Relaxed surfaces of ScF2Cl (P4/mmm)

Miller indices refer to the conventional cell with roughly a = 9.3 Å, c = 4.0 Å. A slab's termination, or an adsorbate's site, needn't be the most stable one. Unless it was free, the lattice is the bulk crystal's, which may come from another functional.

A (100) slab (8 Cl, 16 F and 8 Sc atoms), relaxed in r2SCAN+rVV10:
32
Lattice="4.0035 0 0 0 9.3077 0 0 0 33.5155" pbc="T T F"
Cl 0 0.921 7.246
Sc 0 0.471 9.472
F 2.002 0.419 9.745
F 0 7.988 10.36
Cl 0 4.899 10.474
F 0 1.856 10.906
Sc 0 6.854 12.003
F 2.002 6.95 12.035
Sc 0 3.245 12.337
F 2.002 3.165 12.367
F 0 8.399 13.295
F 0 1.891 13.809
Cl 0 5.199 13.88
Sc 0 0.245 14.941
F 2.002 0.236 14.867
Cl 0 7.623 16.524
Cl 0 1.685 16.992
Sc 0 9.063 18.574
F 2.002 9.072 18.648
Cl 0 4.109 19.635
F 0 7.417 19.707
F 0 0.909 20.221
F 2.002 6.143 21.148
Sc 0 6.062 21.179
F 2.002 2.357 21.48
Sc 0 2.453 21.513
F 0 7.451 22.609
Cl 0 4.409 23.041
F 0 1.32 23.155
F 2.002 8.889 23.771
Sc 0 8.836 24.044
Cl 0 8.387 26.27

A (110) slab (16 Cl, 32 F and 16 Sc atoms), relaxed in r2SCAN+rVV10:
64
Lattice="8.007 0 0 0 13.1631 0 0 0 28.0631" pbc="T T F"
F 4.003 4.52 7.322
F 0 8.644 7.322
Sc 4.003 4.535 9.139
Sc 0 8.628 9.139
F 1.927 4.631 9.283
F 6.08 4.631 9.283
F 2.077 8.532 9.283
F 5.93 8.532 9.283
F 0 6.595 9.402
F 4.003 6.568 9.402
Cl 4.003 2.029 9.49
Cl 0 11.134 9.49
Cl 0 2.182 9.589
Cl 4.003 10.981 9.589
Sc 0 4.66 9.736
Sc 4.003 8.503 9.736
Cl 4.003 4.515 11.812
Cl 0 8.648 11.812
F 4.003 0.034 12.008
Sc 4.003 2.074 11.966
Sc 0 11.089 11.966
F 0 13.129 12.008
Sc 0 1.936 12.089
F 1.997 1.965 12.09
F 6.01 1.965 12.09
Cl 0 4.528 12.118
Cl 4.003 8.635 12.118
F 2.006 11.198 12.09
Sc 4.003 11.227 12.089
F 6.001 11.198 12.09
F 4.003 2.031 13.992
F 0 11.132 13.992
F 0 2.031 14.071
F 4.003 11.132 14.071
Cl 4.003 4.528 15.946
Cl 0 8.635 15.946
Sc 4.003 1.936 15.974
F 2.006 1.965 15.973
F 6.001 1.965 15.973
Sc 0 11.227 15.974
F 1.997 11.198 15.973
F 6.01 11.198 15.973
F 0 0.034 16.055
Sc 0 2.074 16.097
Sc 4.003 11.089 16.097
F 4.003 13.129 16.055
Cl 0 4.515 16.251
Cl 4.003 8.648 16.251
Sc 4.003 4.66 18.328
Sc 0 8.503 18.328
Cl 4.003 2.182 18.474
Cl 0 10.981 18.474
Cl 0 2.029 18.574
Cl 4.003 11.134 18.574
F 0 6.568 18.661
F 4.003 6.595 18.661
F 2.077 4.631 18.78
F 5.93 4.631 18.78
F 1.927 8.532 18.78
F 6.08 8.532 18.78
Sc 0 4.535 18.924
Sc 4.003 8.628 18.924
F 0 4.52 20.741
F 4.003 8.644 20.741

A (210) slab (12 Cl, 24 F and 12 Sc atoms), relaxed in r2SCAN+rVV10 with the first 16 atoms held:
48
Lattice="4.0035 0 0 0 20.8127 0 0 0 26.2743" pbc="T T F"
Cl 0 11.725 11.613
F 0 18.574 11.697
Cl 0 4.719 11.818
Sc 0 14.122 12.32
F 2.002 14.182 12.29
Sc 0 7.061 12.69
F 2.002 7.091 12.751
F 0 16.009 12.98
F 0 8.966 13.295
F 2.002 17.884 13.524
Sc 0 17.914 13.585
F 2.002 10.793 13.985
Sc 0 10.854 13.954
Cl 0 20.256 14.456
F 0 6.401 14.577
Cl 0 13.25 14.662
Cl 0 15.447 7.015
F 0 6.964 7.123
Cl 0 0.916 8.417
F 0 4.206 8.62
Sc 0 6.236 8.77
F 0 18.362 8.958
F 2.002 6.023 9.091
Sc 0 16.34 9.086
F 2.002 16.534 9.486
Sc 0 2.824 10.02
F 2.002 2.894 10.069
Sc 0 19.936 10.171
F 2.002 19.882 10.215
Cl 0 8.091 10.419
F 0 14.88 10.457
Cl 0 1.066 11.749
Cl 0 3.097 14.526
F 0 10.096 15.817
Cl 0 16.884 15.855
Sc 0 5.039 16.103
F 2.002 5.093 16.06
F 2.002 1.268 16.205
Sc 0 1.339 16.254
F 2.002 8.442 16.788
Sc 0 8.635 17.188
F 2.002 18.952 17.184
F 0 6.613 17.316
Sc 0 18.74 17.504
F 0 20.769 17.655
Cl 0 3.247 17.858
F 0 18.011 19.152
Cl 0 9.528 19.259

A (100) slab (12 Cl, 24 F and 12 Sc atoms), relaxed in r2SCAN+rVV10 with the first 18 atoms held:
48
Lattice="4.0035 0 0 0 9.3077 0 0 0 42.8232" pbc="T T F"
Cl 0 1.705 16.758
Cl 0 7.603 16.758
Sc 0 0 18.585
F 2.002 0 18.653
Cl 0 4.654 19.707
F 0 1.434 19.978
F 0 7.874 19.978
Sc 0 2.827 21.412
F 2.002 2.759 21.412
Sc 0 6.481 21.412
F 2.002 6.549 21.412
F 0 1.434 22.845
F 0 7.874 22.845
Cl 0 4.654 23.116
Sc 0 0 24.239
F 2.002 0 24.171
Cl 0 1.705 26.065
Cl 0 7.603 26.065
Cl 0 0.006 7.101
Sc 0 0.003 9.372
F 2.002 0.003 9.646
Cl 0 4.654 10.415
F 0 1.6 10.569
F 0 7.709 10.562
Sc 0 2.851 12.121
Sc 0 6.461 12.117
F 2.002 6.552 12.148
F 2.002 2.76 12.153
F 0 1.408 13.511
F 0 7.905 13.506
Cl 0 4.658 13.846
Sc 0 0 14.931
F 2.002 0 14.865
Sc 0 0 27.892
F 2.002 0 27.958
Cl 0 4.65 28.978
F 0 1.403 29.318
F 0 7.9 29.313
Sc 0 2.847 30.706
F 2.002 2.756 30.675
Sc 0 6.457 30.702
F 2.002 6.548 30.67
F 0 1.599 32.261
F 0 7.708 32.254
Cl 0 4.654 32.408
F 2.002 9.305 33.177
Sc 0 9.305 33.451
Cl 0 9.301 35.722
